Relaxed surfaces of HfFeAl (Cmcm)

Miller indices refer to the conventional cell with roughly a = 5.0 Å, b = 8.9 Å, c = 8.3 Å. A slab's termination, or an adsorbate's site, needn't be the most stable one. Unless it was free, the lattice is the bulk crystal's, which may come from another functional.

A (001) slab (16 Al, 16 Fe and 16 Hf atoms), relaxed in r2SCAN with the first 16 atoms held:
48
Lattice="5.0925 0 0 0 8.9215 0 0 0 30.0498" pbc="T T F"
Al 0 0 12.177
Al 2.546 4.461 12.177
Hf 2.546 1.454 12.706
Hf 0 5.915 12.706
Al 0 1.566 14.252
Fe 1.219 3.728 14.252
Fe 3.873 3.728 14.252
Al 2.546 6.027 14.252
Fe 1.327 8.189 14.252
Fe 3.766 8.189 14.252
Hf 2.546 1.454 15.798
Hf 0 5.915 15.798
Al 0 0 16.326
Al 2.546 4.461 16.326
Hf 0 3.007 16.855
Hf 2.546 7.468 16.855
Hf 2.546 1.363 7.752
Al 2.546 4.384 7.847
Hf 0 5.824 7.752
Al 0 8.845 7.847
Hf 0 2.902 8.615
Hf 2.546 7.362 8.615
Fe 1.319 0.726 10.077
Fe 3.774 0.726 10.077
Al 2.546 2.93 10.094
Fe 1.227 5.187 10.077
Fe 3.865 5.187 10.077
Al 0 7.391 10.094
Hf 0 2.994 11.644
Hf 2.546 7.455 11.644
Fe 1.327 0.721 18.386
Fe 3.766 0.721 18.386
Al 2.546 2.873 18.414
Fe 1.219 5.181 18.386
Fe 3.873 5.181 18.386
Al 0 7.334 18.414
Hf 0 2.964 19.961
Hf 2.546 7.425 19.961
Al 0 0.036 20.419
Al 2.546 4.497 20.419
Hf 2.546 1.413 21.114
Hf 0 5.874 21.114
Fe 1.236 3.637 22.365
Fe 3.856 3.637 22.365
Fe 1.31 8.097 22.365
Fe 3.783 8.097 22.365
Al 0 1.42 22.684
Al 2.546 5.881 22.684

A (010) slab (16 Al, 16 Fe and 16 Hf atoms, net moment 2 μB), relaxed in r2SCAN:
48
Lattice="5.0925 0 0 0 8.2979 0 0 0 31.5141" pbc="T T F"
Al 2.546 6.223 7.346
Hf 0 4.673 7.718
Hf 0 7.774 7.718
Fe 1.156 2.074 8.466
Fe 3.936 2.074 8.466
Al 2.546 4.173 9.076
Al 2.546 8.274 9.076
Fe 1.215 6.223 9.746
Fe 3.878 6.223 9.746
Hf 0 0.535 10.525
Hf 0 3.614 10.525
Al 2.546 2.074 10.686
Al 0 6.223 11.936
Hf 2.546 4.683 12.083
Hf 2.546 7.764 12.083
Fe 1.321 2.074 12.816
Fe 3.771 2.074 12.816
Al 0 4.155 13.526
Al 0 8.292 13.526
Fe 1.324 6.223 14.256
Fe 3.769 6.223 14.256
Hf 2.546 0.533 14.977
Hf 2.546 3.615 14.977
Al 0 2.074 15.098
Al 2.546 6.223 16.416
Hf 0 4.682 16.537
Hf 0 7.764 16.537
Fe 1.222 2.074 17.258
Fe 3.87 2.074 17.258
Al 2.546 0.006 17.988
Al 2.546 4.143 17.988
Fe 1.225 6.223 18.698
Fe 3.868 6.223 18.698
Hf 0 0.534 19.431
Hf 0 3.615 19.431
Al 2.546 2.074 19.578
Al 0 6.223 20.828
Hf 2.546 4.684 20.989
Hf 2.546 7.763 20.989
Fe 1.332 2.074 21.768
Fe 3.761 2.074 21.768
Al 0 0.024 22.438
Al 0 4.125 22.438
Fe 1.39 6.223 23.048
Fe 3.703 6.223 23.048
Hf 2.546 0.524 23.796
Hf 2.546 3.625 23.796
Al 0 2.074 24.168

A (100) slab (24 Al, 24 Fe and 24 Hf atoms), relaxed in r2SCAN:
72
Lattice="8.2979 0 0 0 8.9215 0 0 0 30.17" pbc="T T F"
Fe 6.223 0.47 7.707
Fe 2.074 8.452 7.707
Al 6.223 2.919 8.632
Al 2.074 6.003 8.632
Hf 0.465 1.476 8.723
Hf 3.684 1.476 8.723
Hf 4.614 7.446 8.723
Hf 7.833 7.446 8.723
Al 0 4.461 8.76
Al 4.149 4.461 8.76
Fe 6.223 0.781 9.996
Fe 2.074 8.14 9.996
Fe 2.074 3.695 10.058
Fe 6.223 5.226 10.058
Al 2.074 1.548 11.248
Hf 4.667 3 11.234
Hf 7.78 3 11.234
Hf 0.517 5.922 11.234
Hf 3.632 5.922 11.234
Al 6.223 7.374 11.248
Al 0 0 11.264
Al 4.149 0 11.264
Fe 2.074 3.721 12.483
Fe 6.223 5.201 12.483
Fe 6.223 0.723 12.615
Fe 2.074 8.199 12.615
Hf 0.529 1.455 13.814
Hf 3.62 1.455 13.814
Al 6.223 2.899 13.798
Al 0 4.461 13.801
Al 4.149 4.461 13.801
Al 2.074 6.023 13.798
Hf 4.678 7.467 13.814
Hf 7.769 7.467 13.814
Fe 6.223 0.743 15.045
Fe 2.074 8.178 15.045
Fe 2.074 3.718 15.125
Fe 6.223 5.204 15.125
Al 0 0 16.369
Al 4.149 0 16.369
Al 2.074 1.562 16.372
Hf 4.678 3.006 16.356
Hf 7.769 3.006 16.356
Hf 0.529 5.916 16.356
Hf 3.62 5.916 16.356
Al 6.223 7.359 16.372
Fe 2.074 3.738 17.555
Fe 6.223 5.184 17.555
Fe 6.223 0.74 17.687
Fe 2.074 8.182 17.687
Hf 0.518 1.461 18.936
Hf 3.631 1.461 18.936
Al 6.223 2.913 18.922
Al 0 4.461 18.906
Al 4.149 4.461 18.906
Al 2.074 6.009 18.922
Hf 4.666 7.461 18.936
Hf 7.78 7.461 18.936
Fe 6.223 0.765 20.112
Fe 2.074 8.157 20.112
Fe 2.074 3.68 20.174
Fe 6.223 5.242 20.174
Al 0 0 21.41
Al 4.149 0 21.41
Hf 4.614 2.985 21.447
Hf 7.833 2.985 21.447
Hf 0.465 5.936 21.447
Hf 3.684 5.936 21.447
Al 2.074 1.542 21.538
Al 6.223 7.379 21.538
Fe 2.074 3.991 22.463
Fe 6.223 4.93 22.463

A (110) slab (24 Al, 24 Fe and 24 Hf atoms), relaxed in r2SCAN with the first 24 atoms held:
72
Lattice="8.2979 0 0 0 10.2726 0 0 0 27.4919" pbc="T T F"
Al 0 0.087 11.923
Al 4.149 0.087 11.923
Al 0 5.224 11.923
Al 4.149 5.224 11.923
Al 2.074 1.447 12.699
Fe 2.074 3.929 12.712
Al 2.074 6.583 12.699
Fe 2.074 9.066 12.712
Fe 6.223 0.066 13.438
Hf 4.677 2.699 13.413
Hf 7.769 2.699 13.413
Fe 6.223 5.202 13.438
Hf 4.677 7.835 13.413
Hf 7.769 7.835 13.413
Fe 2.074 2.72 14.83
Fe 2.074 7.857 14.83
Hf 0.529 0.088 14.855
Hf 3.62 0.088 14.855
Hf 0.529 5.224 14.855
Hf 3.62 5.224 14.855
Al 6.223 1.339 15.569
Fe 6.223 3.993 15.556
Al 6.223 6.475 15.569
Fe 6.223 9.13 15.556
Al 4.216 2.528 7.646
Al 8.231 2.528 7.646
Al 4.216 7.664 7.646
Al 8.231 7.664 7.646
Al 2.074 3.989 8.182
Al 2.074 9.126 8.182
Fe 2.074 1.368 8.448
Fe 2.074 6.504 8.448
Hf 4.63 0.08 8.974
Hf 7.817 0.08 8.974
Fe 6.223 2.556 9.037
Hf 4.63 5.216 8.974
Hf 7.817 5.216 8.974
Fe 6.223 7.692 9.037
Fe 2.074 0.051 10.422
Hf 0.531 2.624 10.432
Hf 3.618 2.624 10.432
Fe 2.074 5.188 10.422
Hf 0.531 7.761 10.432
Hf 3.618 7.761 10.432
Fe 6.223 1.374 11.125
Al 6.223 3.875 11.129
Fe 6.223 6.511 11.125
Al 6.223 9.011 11.129
Al 0.009 2.701 16.341
Al 4.14 2.701 16.341
Al 0.009 7.837 16.341
Al 4.14 7.837 16.341
Fe 2.074 1.409 17.148
Al 2.074 4.044 17.138
Fe 2.074 6.545 17.148
Al 2.074 9.181 17.138
Fe 6.223 2.737 17.823
Fe 6.223 7.873 17.823
Hf 4.672 0.163 17.854
Hf 7.774 0.163 17.854
Hf 4.672 5.299 17.854
Hf 7.774 5.299 17.854
Fe 2.074 0.286 19.218
Hf 0.488 2.684 19.248
Hf 3.661 2.684 19.248
Fe 2.074 5.423 19.218
Hf 0.488 7.82 19.248
Hf 3.661 7.82 19.248
Fe 6.223 1.436 19.752
Fe 6.223 6.572 19.752
Al 6.223 4.018 19.997
Al 6.223 9.154 19.997

A (011) slab (16 Al, 16 Fe and 16 Hf atoms, net moment 1.4 μB), relaxed in r2SCAN:
48
Lattice="5.0925 0 0 0 12.1839 0 0 0 26.8685" pbc="T T F"
Hf 0 9.679 7.793
Fe 1.265 7.054 8.163
Fe 3.828 7.054 8.163
Hf 2.546 4.341 8.34
Al 0 0.233 8.386
Al 0 2.756 8.764
Al 2.546 9.039 8.872
Al 0 5.285 9.31
Hf 2.546 1.341 9.495
Fe 1.202 10.872 9.924
Fe 3.891 10.872 9.924
Hf 0 8.201 10.342
Hf 2.546 6.347 10.554
Fe 1.323 3.683 10.833
Fe 3.77 3.683 10.833
Hf 0 1.013 11.273
Al 2.546 9.197 11.491
Al 0 5.606 11.939
Al 2.546 11.762 11.921
Al 2.546 2.141 12.349
Hf 0 10.366 12.523
Fe 1.326 7.578 12.943
Fe 3.766 7.578 12.943
Hf 2.546 4.948 13.304
Hf 0 3.089 13.564
Fe 1.22 0.458 13.926
Fe 3.873 0.458 13.926
Hf 2.546 9.855 14.345
Al 0 5.895 14.52
Al 2.546 2.431 14.929
Al 0 8.458 14.947
Al 0 11.023 15.377
Hf 2.546 7.023 15.595
Fe 1.223 4.353 16.036
Fe 3.869 4.353 16.036
Hf 0 1.689 16.314
Hf 2.546 12.019 16.526
Fe 1.344 9.348 16.944
Fe 3.748 9.348 16.944
Hf 0 6.695 17.373
Al 2.546 2.751 17.558
Al 0 11.181 17.997
Al 2.546 5.28 18.104
Hf 0 3.695 18.529
Al 2.546 7.803 18.483
Fe 1.282 0.983 18.705
Fe 3.811 0.983 18.705
Hf 2.546 10.541 19.075

A (111) slab (24 Al, 24 Fe and 24 Hf atoms), relaxed in r2SCAN with the first 24 atoms held:
72
Lattice="9.7359 0 0 2.6637 9.9213 0 0 0 26.1149" pbc="T T F"
Fe 9.478 1.433 11.414
Al 10.172 3.995 11.403
Fe 10.81 6.394 11.414
Al 11.504 8.956 11.403
Al 2.204 2.112 11.694
Al 3.536 7.073 11.694
Al 3.972 0.23 11.984
Fe 4.666 2.792 11.973
Al 5.304 5.19 11.984
Fe 5.998 7.752 11.973
Hf 7.523 3.299 12.578
Hf 8.855 8.26 12.578
Fe 8.202 0.524 13.283
Hf 2.655 4.695 13.258
Fe 9.534 5.485 13.283
Hf 3.987 9.656 13.258
Al 5.74 1.163 13.645
Al 7.072 6.124 13.645
Fe 3.278 1.802 14.007
Hf 10.158 2.591 14.033
Fe 4.61 6.763 14.007
Hf 11.49 7.552 14.033
Hf 5.29 3.988 14.712
Hf 6.622 8.948 14.712
Al 1.673 0.968 7.511
Al 3.005 5.929 7.511
Fe 2.402 3.442 7.739
Fe 3.734 8.403 7.739
Al 4.876 4.103 7.811
Al 6.208 9.063 7.811
Al 6.612 2.18 8.044
Al 7.944 7.141 8.044
Fe 7.281 4.78 8.368
Fe 8.613 9.741 8.368
Hf 8.872 0.256 8.702
Hf 10.204 5.217 8.702
Hf 3.987 1.658 9.256
Hf 5.319 6.619 9.256
Fe 1.132 2.409 9.429
Fe 2.464 7.37 9.429
Al 8.429 3.032 9.721
Al 9.761 7.993 9.721
Fe 5.939 3.696 10.119
Hf 3.085 4.498 10.135
Fe 7.271 8.657 10.119
Hf 4.417 9.459 10.135
Hf 6.622 0.935 10.774
Hf 7.954 5.896 10.774
Al 7.505 2.096 15.289
Al 8.837 7.057 15.289
Fe 8.138 4.519 15.355
Fe 9.47 9.48 15.355
Al 9.275 0.221 15.556
Al 10.607 5.182 15.556
Fe 1.999 0.874 15.945
Al 2.674 3.299 15.886
Fe 3.331 5.834 15.945
Al 4.005 8.259 15.886
Hf 4.86 1.388 16.527
Hf 6.191 6.349 16.527
Hf 9.671 2.829 17.113
Hf 11.003 7.79 17.113
Fe 6.937 3.563 17.206
Fe 8.269 8.523 17.206
Al 4.466 4.155 17.672
Al 5.797 9.115 17.672
Hf 7.559 0.693 17.842
Fe 1.899 4.916 17.84
Hf 8.891 5.654 17.842
Fe 3.231 9.876 17.84
Hf 2.451 1.923 18.359
Hf 3.783 6.883 18.359

A (112) slab (32 Al, 32 Fe and 32 Hf atoms), relaxed in r2SCAN with the first 36 atoms held:
96
Lattice="10.2726 0 0 5.2235 12.1283 0 0 0 26.6802" pbc="T T F"
Fe 3.929 5.607 11.173
Al 6.583 5.598 11.165
Fe 9.066 5.607 11.173
Al 11.72 5.598 11.165
Hf 5.224 8.228 11.512
Hf 10.36 8.228 11.512
Fe 2.591 0.073 11.671
Fe 7.727 0.073 11.671
Al 5.224 3.613 12.147
Al 10.36 3.613 12.147
Al 7.835 9.677 12.147
Al 12.972 9.677 12.147
Fe 7.857 7.152 12.622
Fe 12.993 7.152 12.622
Hf 5.31 11.125 12.781
Hf 10.447 11.125 12.781
Fe 1.382 1.618 13.12
Al 3.864 1.627 13.128
Fe 6.518 1.618 13.12
Al 9 1.627 13.128
Hf 2.699 4.338 13.552
Hf 7.835 4.338 13.552
Hf 5.224 6.113 13.767
Hf 10.36 6.113 13.767
Al 4.059 8.824 14.191
Fe 6.541 8.833 14.199
Al 9.195 8.824 14.191
Fe 11.677 8.833 14.199
Hf 7.836 11.454 14.538
Hf 12.972 11.454 14.538
Fe 5.202 3.299 14.697
Fe 10.339 3.299 14.697
Al 5.224 0.774 15.172
Al 10.36 0.774 15.172
Al 7.835 6.838 15.172
Al 12.972 6.838 15.172
Hf 7.867 9.892 7.71
Hf 13.003 9.892 7.71
Hf 5.191 11.65 7.895
Hf 10.328 11.65 7.895
Al 3.997 2.443 8.084
Al 9.133 2.443 8.084
Fe 1.376 2.458 8.382
Fe 6.512 2.458 8.382
Hf 2.627 4.933 8.604
Hf 7.763 4.933 8.604
Fe 5.225 9.005 8.644
Fe 10.361 9.005 8.644
Al 5.215 6.489 9.029
Al 10.351 6.489 9.029
Al 2.601 0.372 9.052
Al 7.738 0.372 9.052
Fe 5.213 3.987 9.617
Fe 10.349 3.987 9.617
Hf 7.83 7.854 9.803
Hf 12.966 7.854 9.803
Al 6.496 10.534 10.149
Fe 9.125 10.532 10.063
Al 11.632 10.534 10.149
Fe 14.262 10.532 10.063
Hf 5.226 1.109 10.489
Hf 10.362 1.109 10.489
Hf 2.623 2.877 10.756
Hf 7.759 2.877 10.756
Fe 5.326 10.377 15.641
Fe 10.463 10.377 15.641
Hf 2.668 2.219 15.825
Hf 7.804 2.219 15.825
Fe 3.993 4.84 16.169
Al 6.49 4.833 16.174
Fe 9.13 4.84 16.169
Al 11.627 4.833 16.174
Hf 5.279 7.57 16.548
Hf 10.416 7.57 16.548
Hf 7.772 9.37 16.88
Hf 12.908 9.37 16.88
Fe 9.099 12.013 17.069
Fe 14.236 12.013 17.069
Al 6.598 12.006 17.267
Al 11.734 12.006 17.267
Hf 5.187 2.553 17.538
Hf 10.323 2.553 17.538
Fe 7.811 6.472 17.696
Fe 12.947 6.472 17.696
Al 5.154 10.034 18.179
Al 10.29 10.034 18.179
Al 2.728 4.022 18.318
Al 7.864 4.022 18.318
Fe 2.806 1.557 18.388
Fe 7.943 1.557 18.388
Hf 5.284 5.517 18.716
Hf 10.42 5.517 18.716
Fe 6.46 7.962 18.92
Fe 11.597 7.962 18.92
Al 3.89 7.973 19.197
Al 9.026 7.973 19.197

A (101) slab (24 Al, 24 Fe and 24 Hf atoms, net moment 1.5 μB), relaxed in r2SCAN with the first 24 atoms held:
72
Lattice="8.9215 0 0 0 9.7359 0 0 0 27.2123" pbc="T T F"
Hf 1.454 0.91 11.84
Hf 3.007 5.778 11.84
Al 4.461 0.459 12.117
Fe 8.189 2.865 12.071
Al 0 5.327 12.117
Fe 5.194 7.733 12.071
Fe 3.728 2.922 12.163
Fe 0.733 7.79 12.163
Hf 7.468 0.009 12.393
Hf 5.915 4.877 12.393
Al 1.566 3.559 13.202
Al 2.895 8.427 13.202
Hf 5.915 2.242 14.01
Hf 7.468 7.11 14.01
Fe 3.728 4.197 14.241
Fe 0.733 9.065 14.241
Al 0 1.791 14.287
Fe 8.189 4.253 14.333
Al 4.461 6.659 14.287
Fe 5.194 9.121 14.333
Hf 3.007 1.341 14.563
Hf 1.454 6.209 14.563
Al 7.356 0.023 15.372
Al 6.027 4.891 15.372
Al 8.862 2.677 7.698
Hf 3.071 3.028 7.671
Al 4.52 7.545 7.698
Hf 1.39 7.896 7.671
Fe 8.084 0.148 7.839
Fe 5.298 5.016 7.839
Fe 3.862 0.239 7.98
Fe 0.598 5.107 7.98
Hf 5.924 2.215 8.069
Hf 7.458 7.083 8.069
Al 1.545 0.873 8.835
Al 2.916 5.741 8.835
Hf 7.441 4.423 9.633
Hf 5.942 9.291 9.633
Fe 3.712 1.583 9.898
Fe 0.749 6.451 9.898
Fe 8.168 1.57 9.964
Al 4.446 3.997 9.989
Fe 5.214 6.438 9.964
Al 0.015 8.865 9.989
Hf 1.444 3.527 10.186
Hf 3.017 8.395 10.186
Al 6.023 2.22 11.034
Al 7.36 7.088 11.034
Hf 1.458 3.599 16.226
Hf 3.003 8.467 16.226
Fe 5.195 0.665 16.427
Al 4.452 3.126 16.428
Fe 8.187 5.533 16.427
Al 0.009 7.994 16.428
Fe 0.769 0.676 16.507
Fe 3.692 5.544 16.507
Hf 7.459 2.665 16.723
Hf 5.923 7.533 16.723
Al 2.921 1.41 17.607
Al 1.54 6.278 17.607
Hf 6.002 4.865 18.37
Hf 7.38 9.733 18.37
Fe 0.6 1.97 18.462
Fe 5.318 2.074 18.546
Fe 3.861 6.838 18.462
Fe 8.065 6.942 18.546
Al 8.909 4.47 18.687
Al 4.474 9.338 18.687
Hf 3.102 4.162 18.758
Hf 1.359 9.03 18.758
Al 7.423 2.504 19.693
Al 5.959 7.372 19.693
